Relaxed structures from a DFT study of these cases:
- an N dangling bond (backed by three Al) with O in place of the N near the interface of Al2O3 on Al0.25Ga0.75N(0001)
- an N dangling bond (backed by three Al) near the interface of Al2O3 on Al0.25Ga0.75N(0001)

They can include metastable forms and reference structures, such as a clean host or a free molecule. Learned potentials proposed many of the starting structures, and made any amorphous part.

A periodic cell (Al71Ga56H3N74O80, charge +1, net moment 1 μB), relaxed in r2SCAN:
284
Lattice="11.4785 0 0 -0.4415 11.47 0 -0.3357 -0.4538 23.5157" pbc="T T T"
N 3.529 0.878 0.021
N 2.541 3.992 0.121
N 10.94 4.78 0.103
N 7.839 5.494 0.076
N 0.793 10.092 0.06
N 0.369 1.673 0.197
N 8.706 2.376 0.176
N 4.709 6.285 0.21
N 6.918 8.601 0.19
N 1.738 7.08 0.271
N 10.036 7.843 0.319
N 3.965 9.349 0.25
N 9.087 10.922 0.335
O 6.539 0.137 0.515
N 5.624 3.134 0.457
Ga 2.196 2.168 0.74
Al 5.185 1.332 0.821
Ga 10.485 2.988 0.756
Ga 7.444 3.744 0.78
Ga 4.279 4.504 0.829
Ga 1.21 5.251 0.8
Ga 9.579 6.005 0.812
Ga 6.54 6.769 0.797
Al 3.487 7.586 0.847
Ga 0.35 8.349 0.85
Ga 2.554 10.613 0.762
Ga 10.943 11.335 0.813
Al 8.259 0.699 0.913
Ga 8.668 9.085 0.91
Al 5.676 9.836 0.881
N 5.163 1.366 2.732
N 2.156 2.161 2.706
N 10.518 2.961 2.705
N 7.415 3.724 2.745
N 6.523 6.79 2.745
N 3.396 7.556 2.731
N 2.548 10.662 2.721
N 8.245 0.676 2.784
N 4.31 4.489 2.765
N 1.237 5.296 2.751
N 9.613 6.009 2.763
N 0.393 8.299 2.788
N 8.724 9.083 2.822
N 5.659 9.873 2.764
N 10.946 11.364 2.751
Al 6.512 0.159 3.368
Al 3.428 0.918 3.369
Ga 0.364 1.688 3.363
Ga 8.752 2.458 3.389
Ga 5.639 3.183 3.35
Ga 2.533 3.967 3.365
Ga 10.949 4.74 3.387
Ga 7.84 5.511 3.389
Ga 4.752 6.292 3.376
Al 1.68 7.039 3.376
Ga 10.071 7.801 3.391
Ga 6.954 8.57 3.424
Ga 3.865 9.358 3.362
Ga 0.805 10.106 3.402
Ga 9.167 10.88 3.41
N 6.525 0.167 5.26
N 3.401 0.888 5.272
N 0.314 1.715 5.316
N 8.79 2.467 5.334
N 5.647 3.206 5.296
N 2.542 3.969 5.307
N 10.929 4.699 5.342
N 7.815 5.541 5.33
N 4.797 6.311 5.322
N 1.665 7.028 5.272
N 10.037 7.831 5.337
N 3.838 9.381 5.307
N 0.826 10.119 5.344
N 6.992 8.554 5.367
N 9.175 10.83 5.355
Ga 8.289 0.669 5.944
Ga 5.177 1.418 5.916
Ga 7.42 3.727 5.933
Ga 4.32 4.501 5.902
Ga 9.612 6.021 5.934
Al 6.532 6.802 5.926
Ga 3.426 7.576 5.926
Ga 0.349 8.32 5.943
Al 8.738 9.078 5.943
Ga 5.633 9.857 5.93
Al 2.549 10.622 5.939
Ga -0.087 -0.09 5.97
Ga 2.096 2.184 5.961
Al 10.511 2.952 5.961
Ga 1.222 5.252 5.96
N 4.274 4.491 7.838
N 6.538 6.803 7.807
N 8.758 9.092 7.834
N 2.569 10.6 7.833
N -0.054 -0.056 7.924
N 8.291 0.699 7.895
N 5.165 1.439 7.861
N 2.062 2.223 7.931
N 10.505 2.9 7.867
N 7.446 3.694 7.88
N 1.256 5.222 7.93
N 9.624 6.008 7.87
N 3.434 7.618 7.872
N 0.352 8.311 7.888
N 5.588 9.868 7.872
Ga 5.634 3.23 8.443
Ga 4.761 6.297 8.418
Ga 6.507 0.185 8.51
Ga 3.4 0.915 8.516
Al 8.756 2.442 8.471
Al 2.577 3.966 8.485
Ga 10.913 4.715 8.513
Ga 7.846 5.52 8.474
Ga 1.682 7.049 8.513
Ga 10.063 7.79 8.513
Ga 6.968 8.613 8.45
Al 3.859 9.372 8.478
Ga 0.81 10.09 8.543
Ga 9.2 10.878 8.51
Al 0.335 1.682 8.55
N 4.77 6.279 10.333
N 8.785 2.461 10.353
N 5.612 3.267 10.377
N 2.659 3.977 10.393
N 7.818 5.535 10.42
N 6.943 8.692 10.382
N 3.858 9.409 10.371
N 6.466 0.2 10.469
N 3.373 0.886 10.484
N 0.309 1.677 10.497
N 10.883 4.694 10.482
N 1.696 7.027 10.485
N 10.067 7.76 10.457
N 0.851 10.043 10.505
N 9.218 10.881 10.454
Ga 7.415 3.713 10.912
Ga 1.242 5.198 10.892
Ga 5.131 1.509 11.024
Al 10.467 2.927 11.044
Al 4.391 4.562 10.978
Ga 6.505 6.859 10.96
Ga 3.497 7.594 10.978
Ga 8.751 9.105 11.005
Al 5.599 9.902 10.991
Ga 8.284 0.68 11.071
Ga 2.09 2.225 11.061
Ga 0.344 8.257 11.147
Al 2.555 10.594 11.109
Ga -0.058 -0.187 11.19
Ga 9.548 6.01 11.168
H 8.312 0.685 12.606
O 7.356 3.371 12.747
O 4.765 4.774 12.731
O 1.179 4.994 12.725
O 6.592 7.331 12.729
O 5.337 9.894 12.729
O 4.747 2.025 12.843
O 3.866 7.467 12.783
O 9.062 8.959 12.829
O 10.423 2.977 12.87
O 2.588 10.774 12.902
O 1.874 2.421 12.986
O 9.018 6.118 12.999
O 0.241 7.883 13.048
O -0.249 10.726 12.998
Al 5.704 3.398 13.6
Al 8.147 7.643 13.553
Al 8.782 2.852 13.735
Al 0.53 3.562 13.662
Al 5.313 8.282 13.692
Al 3.991 6.015 13.802
Al 0.851 6.384 13.778
Al 4.166 10.727 13.818
Al 3.329 2.169 13.968
Al 10.569 9.184 13.95
Al 1.142 11.153 14.181
O 8.697 1.291 14.625
O -0.348 5.374 14.607
O 2.408 6.175 14.665
O 5.56 0.39 14.8
O 4.134 3.576 14.798
Al 9.355 5.719 14.77
O 6.962 8.564 14.753
O 5.1 6.764 14.922
O 4.232 9.302 14.861
O 3.108 0.684 14.972
O 9.049 3.96 15.04
O 9.625 7.612 14.988
O 0.436 0.802 15.064
O 6.684 2.921 15.074
O 0.757 9.659 15.135
O 9.474 10.19 15.125
Al 10.162 0.44 15.258
Al 7.049 1.097 15.422
O 0.851 3.358 15.403
O 7.553 5.876 15.474
Al 7.996 9.547 15.842
Al 6.512 7.232 15.997
Al 7.524 4.16 16.128
Al 4.522 0.743 16.313
Al -0.119 4.748 16.331
Al 2.348 6.359 16.428
O 7.271 11.022 16.41
Al 0.524 1.934 16.531
Al 4.349 3.885 16.531
Al 4.022 9.034 16.548
O 10.296 1.275 16.791
O 9.746 5.703 16.83
O 2.507 8.107 16.757
Al 0.99 9.134 16.786
O 0.744 6.127 16.918
Al 9.654 7.488 16.895
O 6.138 1.349 17.026
O 3.795 2.275 17.028
O 7.99 8.169 16.979
O 5.934 4.503 17.117
O 5.314 7.964 17.213
O 3.267 5.11 17.286
O 10.81 8.789 17.32
O 3.935 10.672 17.29
O -0.221 3.411 17.553
O 8.467 3.717 17.655
Al 7.152 0.3 17.922
O 1.512 1.315 17.975
Al 9.591 2.394 17.95
O 1.57 9.828 18.385
Al 9.071 5.265 18.549
Al 3.101 2.186 18.624
O 8.454 1.136 18.671
Al 5.899 4.64 18.896
O 9.72 7.129 18.883
Al 5.064 7.612 18.932
Al 10.255 9.204 18.994
Al 1.5 -0.087 19.134
O 5.883 10.728 19.085
O 2.09 3.579 19.191
Al 2.926 5.219 19.214
O 8.66 10.04 19.208
Al 4.064 10.589 19.201
O -0.648 10.927 19.22
O 4.801 3.257 19.323
Al 0.254 3.375 19.339
O 4.653 5.943 19.276
O 3.737 8.743 19.266
O 1.686 6.561 19.374
O 3.394 0.585 19.47
O 10.55 2.061 19.482
O 10.618 4.839 19.516
Al 1.944 8.368 19.532
Al 9.818 0.399 19.571
O 7.496 5.135 19.56
Al -0.185 6.579 19.7
Al 7.085 9.626 19.73
O 6.487 8.024 19.805
O 0.118 8.437 19.967
O 1.601 -0.313 21.038
Al 5.186 2.898 21.011
O 3.051 5.027 21.143
O 0.555 3.528 21.219
O 3.976 10.54 21.164
O 9.236 0.537 21.295
O 6.603 2.006 21.351
O 2.049 8.601 21.353
Al 3.228 0.398 21.55
O 3.528 2.258 21.478
O 8.89 3.744 21.47
O 5.748 4.618 21.453
Al 7.554 5.029 21.514
O 10.803 6.283 21.463
O 7.213 9.674 21.501
O 7.992 6.824 21.61
O 4.814 7.545 21.603
O 9.997 9.203 21.618
Al 0.47 9.529 21.628
Al 10.57 4.453 21.697
Al 8.273 2.026 21.8
Al 2.253 3.561 21.756
Al 6.612 7.994 21.752
Al 4.455 5.802 21.858
Al 3.678 8.935 21.893
Al 9.609 7.457 22.006
Al 8.715 10.398 22.031
H 0.031 1.198 22.69
H 1.361 6.652 22.766

A periodic cell (Al71Ga56H3N74O80), relaxed in r2SCAN:
284
Lattice="11.4785 0 0 -0.4415 11.47 0 -0.3357 -0.4538 23.5157" pbc="T T T"
N 3.511 0.878 0.019
N 5.586 3.156 0.044
N 2.529 3.998 0.123
N 10.942 4.792 0.118
N 7.836 5.502 0.072
N 0.791 10.096 0.067
N 0.354 1.681 0.197
N 8.696 2.385 0.151
N 4.708 6.289 0.206
N 6.911 8.618 0.191
N 1.735 7.086 0.278
N 10.034 7.846 0.33
N 3.958 9.35 0.258
N 9.082 10.926 0.333
O 6.529 0.164 0.498
Al 5.192 1.437 0.733
Ga 2.186 2.175 0.724
Ga 10.463 3 0.748
Ga 7.344 3.726 0.693
Ga 4.325 4.455 0.767
Ga 1.218 5.254 0.805
Ga 9.566 6.002 0.813
Ga 6.532 6.775 0.784
Al 3.489 7.581 0.846
Ga 2.556 10.625 0.764
Ga 10.938 11.342 0.808
Al 8.25 0.714 0.889
Ga 0.349 8.354 0.853
Ga 8.661 9.092 0.906
Al 5.667 9.864 0.87
N 5.16 1.398 2.679
N 2.145 2.168 2.699
N 10.507 2.97 2.702
N 7.392 3.728 2.692
N 4.31 4.491 2.727
N 6.517 6.801 2.738
N 3.391 7.562 2.733
N 2.544 10.67 2.725
N 8.238 0.687 2.769
N 1.233 5.305 2.758
N 9.605 6.015 2.767
N 0.387 8.307 2.795
N 8.718 9.092 2.822
N 5.653 9.888 2.757
N 10.939 11.372 2.75
Al 6.495 0.186 3.334
Al 3.435 0.934 3.34
Ga 5.631 3.195 3.324
Ga 2.542 3.976 3.342
Ga 0.357 1.699 3.353
Ga 8.729 2.477 3.359
Ga 10.944 4.747 3.379
Ga 7.825 5.504 3.36
Ga 4.745 6.285 3.352
Al 1.676 7.046 3.375
Ga 10.063 7.807 3.385
Ga 6.944 8.58 3.412
Ga 3.862 9.365 3.352
Ga 0.8 10.116 3.397
Ga 9.156 10.894 3.398
N 6.515 0.18 5.24
N 3.399 0.897 5.257
N 0.307 1.723 5.312
N 8.779 2.478 5.317
N 5.64 3.216 5.282
N 2.539 3.977 5.296
N 10.923 4.705 5.341
N 7.806 5.545 5.315
N 4.79 6.316 5.311
N 1.66 7.036 5.274
N 10.03 7.839 5.336
N 3.833 9.388 5.303
N 0.82 10.128 5.344
N 6.985 8.562 5.362
N 9.167 10.839 5.35
Ga 8.279 0.681 5.926
Ga 5.171 1.43 5.902
Ga 2.093 2.192 5.946
Al 10.5 2.958 5.95
Ga 7.411 3.734 5.92
Ga 4.315 4.507 5.891
Ga 9.602 6.026 5.922
Al 6.525 6.807 5.912
Ga 3.424 7.581 5.917
Ga 0.343 8.327 5.938
Al 8.73 9.086 5.934
Ga 5.628 9.87 5.916
Al 2.546 10.633 5.927
Ga 11.384 -0.081 5.963
Ga 1.218 5.255 5.95
N 4.268 4.497 7.833
N 6.531 6.808 7.8
N 8.751 9.098 7.83
N 2.564 10.608 7.828
N -0.06 -0.049 7.922
N 8.283 0.707 7.887
N 5.158 1.447 7.854
N 2.056 2.229 7.925
N 10.496 2.905 7.862
N 7.438 3.7 7.874
N 1.249 5.226 7.927
N 9.616 6.013 7.865
N 3.43 7.624 7.87
N 0.346 8.317 7.888
N 5.582 9.877 7.865
Ga 5.626 3.237 8.441
Ga 4.756 6.3 8.416
Ga 6.96 8.619 8.443
Ga 6.5 0.194 8.504
Ga 3.394 0.923 8.512
Al 0.329 1.69 8.545
Al 8.747 2.449 8.466
Al 2.571 3.971 8.48
Ga 10.905 4.72 8.507
Ga 7.838 5.524 8.47
Ga 1.677 7.054 8.508
Ga 10.056 7.794 8.509
Al 3.854 9.38 8.473
Ga 0.806 10.096 8.539
Ga 9.192 10.885 8.502
N 4.766 6.281 10.335
N 8.776 2.466 10.352
N 5.603 3.273 10.378
N 2.652 3.982 10.391
N 7.812 5.537 10.42
N 6.937 8.699 10.377
N 3.853 9.416 10.371
N 9.213 10.885 10.449
N 6.458 0.207 10.466
N 3.366 0.892 10.484
N 0.302 1.684 10.496
N 10.875 4.698 10.48
N 1.692 7.031 10.483
N 10.061 7.76 10.457
N 0.849 10.047 10.505
Ga 7.405 3.716 10.919
Ga 1.234 5.202 10.892
Ga 5.122 1.516 11.032
Al 10.457 2.932 11.049
Al 4.383 4.565 10.987
Ga 6.502 6.865 10.961
Ga 3.494 7.599 10.977
Ga 8.746 9.108 11.003
Al 5.594 9.909 10.992
Ga 8.278 0.684 11.068
Ga 2.083 2.232 11.068
Ga 0.338 8.259 11.147
Al 2.552 10.601 11.116
Ga -0.062 -0.182 11.188
Ga 9.54 6.01 11.176
H 8.304 0.683 12.602
O 4.744 4.768 12.747
O 1.165 4.996 12.723
O 6.6 7.34 12.728
O 5.34 9.903 12.732
O 7.339 3.369 12.754
O 3.872 7.477 12.781
O 9.068 8.961 12.826
O 4.735 2.029 12.852
O 10.408 2.979 12.875
O 2.593 10.787 12.912
O 1.87 2.429 12.99
O 9.006 6.107 13.01
O -0.245 10.73 12.993
O 0.235 7.88 13.05
Al 5.693 3.394 13.627
Al 8.158 7.645 13.559
Al 0.515 3.569 13.673
Al 5.322 8.288 13.699
Al 8.763 2.853 13.752
Al 3.988 6.03 13.805
Al 0.837 6.378 13.786
Al 4.171 10.732 13.833
Al 3.318 2.175 13.989
Al 10.574 9.194 13.951
Al 1.142 11.162 14.19
O 8.688 1.283 14.625
O -0.362 5.354 14.6
O 2.405 6.173 14.658
O 5.544 0.402 14.818
O 4.142 3.555 14.84
Al 9.336 5.704 14.799
O 6.966 8.56 14.757
O 5.103 6.77 14.92
O 4.244 9.303 14.868
O 3.094 0.7 15
O 9.603 7.602 14.989
O 0.437 0.808 15.06
O 6.684 2.916 15.089
O 9.03 3.952 15.06
O 0.751 9.657 15.127
O 9.475 10.195 15.121
Al 10.166 0.449 15.261
Al 7.043 1.09 15.439
O 0.864 3.359 15.406
O 7.525 5.852 15.524
Al 8.001 9.546 15.848
Al 6.51 7.233 16.013
Al 7.498 4.14 16.185
Al -0.115 4.745 16.335
Al 4.508 0.76 16.356
Al 2.353 6.359 16.427
O 7.265 11.015 16.413
Al 0.553 1.933 16.555
Al 4.348 3.875 16.585
Al 4.029 9.035 16.559
O 2.513 8.108 16.737
O 10.309 1.284 16.784
O 9.746 5.695 16.823
Al 0.991 9.123 16.779
O 0.737 6.149 16.884
Al 9.649 7.478 16.91
O 6.146 1.345 17.041
O 7.987 8.171 16.984
O 3.812 2.278 17.125
O 5.928 4.431 17.229
O 5.309 7.949 17.222
O 3.266 5.123 17.295
O 10.807 8.785 17.304
O 3.946 10.667 17.298
O -0.21 3.415 17.554
O 8.484 3.707 17.671
Al 7.157 0.295 17.937
O 1.51 1.328 17.993
Al 9.606 2.388 17.955
O 1.566 9.813 18.371
Al 9.073 5.253 18.561
O 8.482 1.112 18.655
Al 3.256 2.24 18.803
O 9.722 7.124 18.869
Al 5.063 7.585 18.943
Al 10.271 9.212 18.979
Al 1.517 -0.077 19.107
Al 5.884 4.549 19.052
O 5.893 10.709 19.087
O 2.096 3.597 19.212
Al 2.919 5.225 19.247
O 8.674 10.024 19.209
Al 4.077 10.575 19.219
O -0.637 10.927 19.187
Al 0.27 3.369 19.339
O 4.643 5.923 19.311
O 3.737 8.731 19.262
O 1.679 6.567 19.365
O 3.393 0.537 19.47
O 10.552 2.065 19.485
O 4.773 3.199 19.523
O 10.635 4.847 19.502
Al 1.941 8.371 19.533
Al 9.84 0.394 19.567
O 7.521 5.128 19.578
Al -0.187 6.579 19.7
Al 7.099 9.607 19.725
O 6.489 8.012 19.806
O 0.113 8.436 19.962
O 1.577 -0.337 21.027
O 6.709 2.017 21.189
O 0.537 3.528 21.223
O 3.031 5.042 21.178
O 3.97 10.531 21.179
O 9.285 0.53 21.294
O 3.399 2.207 21.435
Al 5.216 2.85 21.406
O 5.779 4.676 21.427
O 2.043 8.59 21.356
Al 3.185 0.378 21.547
O 8.923 3.766 21.48
Al 7.577 5.045 21.515
O 10.807 6.291 21.464
O 7.224 9.674 21.494
O 8.004 6.844 21.613
O 4.813 7.56 21.603
O 10.007 9.203 21.629
Al 0.464 9.523 21.631
Al 10.581 4.466 21.715
Al 8.315 2.034 21.765
Al 2.23 3.556 21.755
Al 6.612 7.999 21.756
Al 4.457 5.814 21.852
Al 3.669 8.932 21.904
Al 9.615 7.463 22.017
Al 8.724 10.399 22.028
H 0.012 1.204 22.69
H 1.362 6.654 22.773

A periodic cell (Al71Ga56H3N74O80, charge +2), relaxed in r2SCAN:
284
Lattice="11.4785 0 0 -0.4415 11.47 0 -0.3357 -0.4538 23.5157" pbc="T T T"
N 3.523 0.881 0.026
N 2.54 3.994 0.128
N 10.938 4.785 0.11
N 7.835 5.498 0.101
N 0.791 10.095 0.065
N 0.362 1.678 0.201
N 8.697 2.384 0.18
N 4.708 6.284 0.223
N 6.915 8.607 0.199
N 1.735 7.082 0.276
N 10.033 7.846 0.329
N 3.961 9.35 0.254
N 9.083 10.925 0.34
N 5.618 3.142 0.397
O 6.533 0.147 0.525
Ga 2.192 2.17 0.735
Al 5.188 1.371 0.801
Ga 10.477 2.994 0.753
Ga 7.399 3.735 0.755
Ga 4.302 4.479 0.81
Ga 1.212 5.253 0.799
Ga 9.576 6.006 0.814
Ga 6.534 6.775 0.797
Al 3.484 7.587 0.847
Ga 0.349 8.353 0.85
Ga 2.553 10.618 0.761
Ga 10.94 11.338 0.81
Al 8.253 0.703 0.91
Ga 8.665 9.09 0.91
Al 5.669 9.847 0.879
N 5.16 1.374 2.737
N 2.15 2.164 2.708
N 10.513 2.965 2.71
N 3.392 7.559 2.735
N 2.545 10.664 2.724
N 8.243 0.681 2.788
N 7.404 3.727 2.758
N 4.307 4.49 2.774
N 1.233 5.3 2.754
N 9.61 6.014 2.772
N 6.519 6.796 2.756
N 0.389 8.303 2.792
N 8.721 9.087 2.828
N 5.655 9.877 2.767
N 10.943 11.368 2.753
Ga 5.629 3.18 3.343
Al 6.507 0.164 3.358
Al 3.424 0.92 3.362
Ga 0.362 1.691 3.359
Ga 8.75 2.46 3.381
Ga 2.525 3.969 3.356
Ga 10.946 4.744 3.385
Ga 7.837 5.517 3.38
Ga 4.744 6.295 3.367
Al 1.676 7.042 3.374
Ga 10.07 7.808 3.388
Ga 6.95 8.579 3.42
Ga 3.861 9.362 3.358
Ga 0.802 10.11 3.398
Ga 9.166 10.886 3.405
N 6.522 0.171 5.26
N 3.4 0.891 5.272
N 0.311 1.718 5.317
N 8.784 2.472 5.336
N 5.645 3.21 5.301
N 2.542 3.972 5.306
N 10.927 4.702 5.345
N 7.813 5.541 5.331
N 4.793 6.311 5.32
N 1.662 7.031 5.273
N 10.034 7.834 5.341
N 3.836 9.383 5.308
N 0.823 10.122 5.345
N 6.989 8.558 5.369
N 9.173 10.834 5.356
Ga 8.286 0.671 5.934
Ga 5.172 1.419 5.911
Ga 7.416 3.729 5.931
Ga 4.315 4.504 5.9
Ga 9.613 6.025 5.93
Al 6.527 6.806 5.918
Ga 3.42 7.579 5.921
Ga 0.347 8.324 5.941
Al 8.735 9.083 5.937
Ga 5.628 9.86 5.922
Al 2.546 10.625 5.935
Ga 11.391 -0.086 5.966
Ga 2.095 2.186 5.957
Al 10.511 2.956 5.959
Ga 1.221 5.255 5.957
N 4.273 4.49 7.836
N 6.537 6.8 7.803
N 8.758 9.091 7.837
N 2.569 10.6 7.831
N -0.054 -0.057 7.925
N 8.291 0.698 7.894
N 5.165 1.438 7.86
N 2.062 2.222 7.928
N 10.504 2.899 7.869
N 7.446 3.694 7.882
N 1.255 5.221 7.928
N 9.623 6.007 7.87
N 3.434 7.617 7.868
N 0.352 8.31 7.888
N 5.59 9.868 7.871
Ga 5.631 3.23 8.443
Ga 4.758 6.295 8.418
Ga 6.966 8.61 8.448
Ga 6.506 0.185 8.5
Ga 3.397 0.915 8.517
Al 8.758 2.442 8.466
Al 2.575 3.964 8.484
Ga 10.915 4.716 8.514
Ga 7.846 5.521 8.476
Ga 1.682 7.047 8.512
Ga 10.066 7.79 8.514
Al 3.856 9.371 8.476
Ga 0.812 10.088 8.543
Ga 9.202 10.878 8.5
Al 0.338 1.682 8.551
N 4.773 6.276 10.331
N 8.784 2.449 10.357
N 5.611 3.265 10.373
N 2.66 3.974 10.391
N 7.821 5.531 10.42
N 6.944 8.689 10.379
N 3.86 9.407 10.367
N 6.469 0.2 10.467
N 3.373 0.884 10.482
N 0.31 1.674 10.496
N 10.884 4.691 10.481
N 1.699 7.025 10.48
N 10.069 7.754 10.457
N 0.853 10.038 10.503
N 9.224 10.874 10.453
Ga 7.411 3.711 10.913
Ga 1.244 5.196 10.895
Ga 8.282 0.672 11.045
Ga 5.125 1.511 11.028
Al 10.472 2.925 11.05
Al 4.39 4.559 10.983
Ga 6.505 6.852 10.966
Ga 3.498 7.593 10.98
Ga 8.75 9.096 11.01
Al 5.596 9.897 10.994
Ga 2.091 2.224 11.069
Al 2.557 10.591 11.111
Ga -0.049 -0.188 11.196
Ga 9.55 6.004 11.18
Ga 0.348 8.253 11.152
H 8.33 0.607 12.597
O 7.356 3.356 12.739
O 4.771 4.771 12.732
O 1.184 4.995 12.723
O 6.6 7.34 12.725
O 5.336 9.902 12.729
O 4.747 2.023 12.84
O 3.875 7.468 12.779
O 9.071 8.952 12.825
O 10.421 2.981 12.87
O 2.586 10.767 12.898
O 1.875 2.423 12.987
O 9.017 6.108 13.004
O 0.245 7.876 13.045
O -0.248 10.725 12.996
Al 5.705 3.391 13.608
Al 8.155 7.638 13.563
Al 8.781 2.866 13.742
Al 0.528 3.571 13.669
Al 5.319 8.29 13.698
Al 4 6.02 13.802
Al 0.858 6.38 13.783
Al 4.16 10.734 13.827
Al 3.329 2.165 13.973
Al 10.579 9.176 13.961
Al 1.147 11.146 14.184
O 8.698 1.269 14.566
O -0.343 5.36 14.599
O 2.419 6.172 14.662
O 5.565 0.393 14.798
O 4.149 3.562 14.803
Al 9.36 5.714 14.785
O 6.969 8.566 14.752
O 5.111 6.77 14.917
O 4.238 9.304 14.863
O 3.119 0.67 14.965
O 9.629 7.608 14.984
O 0.447 0.795 15.068
O 6.708 2.915 15.067
O 9.056 3.955 15.054
O 0.751 9.645 15.127
O 9.478 10.189 15.117
Al 10.171 0.439 15.24
Al 7.056 1.091 15.419
O 0.862 3.356 15.405
O 7.555 5.873 15.478
Al 8.002 9.551 15.844
Al 6.518 7.235 16.002
Al 7.523 4.158 16.14
Al 4.53 0.745 16.321
Al -0.11 4.748 16.334
Al 2.356 6.361 16.427
O 7.283 11.032 16.405
Al 0.528 1.936 16.535
Al 4.346 3.88 16.539
Al 4.028 9.036 16.552
O 10.281 1.301 16.759
O 9.752 5.701 16.823
O 2.514 8.109 16.751
Al 0.991 9.126 16.784
O 0.744 6.142 16.897
Al 9.658 7.486 16.902
O 6.147 1.352 17.023
O 3.797 2.27 17.039
O 7.994 8.171 16.977
O 5.933 4.488 17.126
O 5.317 7.961 17.215
O 3.265 5.109 17.287
O 10.808 8.792 17.317
O 3.943 10.672 17.292
O -0.214 3.415 17.556
O 8.469 3.721 17.662
Al 7.156 0.302 17.924
O 1.511 1.319 17.978
Al 9.593 2.397 17.951
O 1.569 9.823 18.381
Al 3.114 2.189 18.644
Al 9.074 5.266 18.551
O 8.462 1.133 18.669
Al 5.894 4.624 18.91
O 9.719 7.122 18.877
Al 5.064 7.607 18.934
Al 10.26 9.214 18.99
Al 1.504 -0.087 19.129
O 5.887 10.728 19.085
O 2.091 3.582 19.2
Al 2.925 5.22 19.222
O 8.663 10.038 19.219
Al 4.068 10.588 19.206
O -0.647 10.933 19.209
Al 0.257 3.375 19.343
O 4.653 5.938 19.28
O 3.738 8.741 19.269
O 4.798 3.246 19.355
O 1.681 6.561 19.371
O 3.39 0.576 19.47
O 10.551 2.063 19.48
O 10.619 4.84 19.521
Al 1.943 8.368 19.534
Al 9.822 0.401 19.575
O 7.496 5.135 19.561
Al -0.187 6.581 19.705
Al 7.086 9.625 19.735
O 6.486 8.023 19.812
O 0.113 8.44 19.968
O 1.594 -0.318 21.038
Al 5.182 2.893 21.063
O 0.55 3.528 21.226
O 3.049 5.03 21.154
O 3.975 10.539 21.169
O 9.245 0.54 21.302
O 6.621 2.001 21.318
O 2.044 8.597 21.356
Al 3.219 0.394 21.549
O 3.504 2.249 21.471
O 8.89 3.751 21.478
O 5.754 4.626 21.46
Al 7.554 5.032 21.495
O 10.8 6.288 21.468
O 7.211 9.674 21.508
O 7.988 6.821 21.622
O 4.812 7.545 21.613
O 9.997 9.203 21.629
Al 0.467 9.528 21.628
Al 10.57 4.459 21.698
Al 8.282 2.029 21.797
Al 2.247 3.561 21.757
Al 6.607 7.994 21.753
Al 4.453 5.803 21.866
Al 3.673 8.935 21.894
Al 9.607 7.459 22.013
Al 8.715 10.398 22.033
H 0.024 1.203 22.694
H 1.36 6.656 22.771
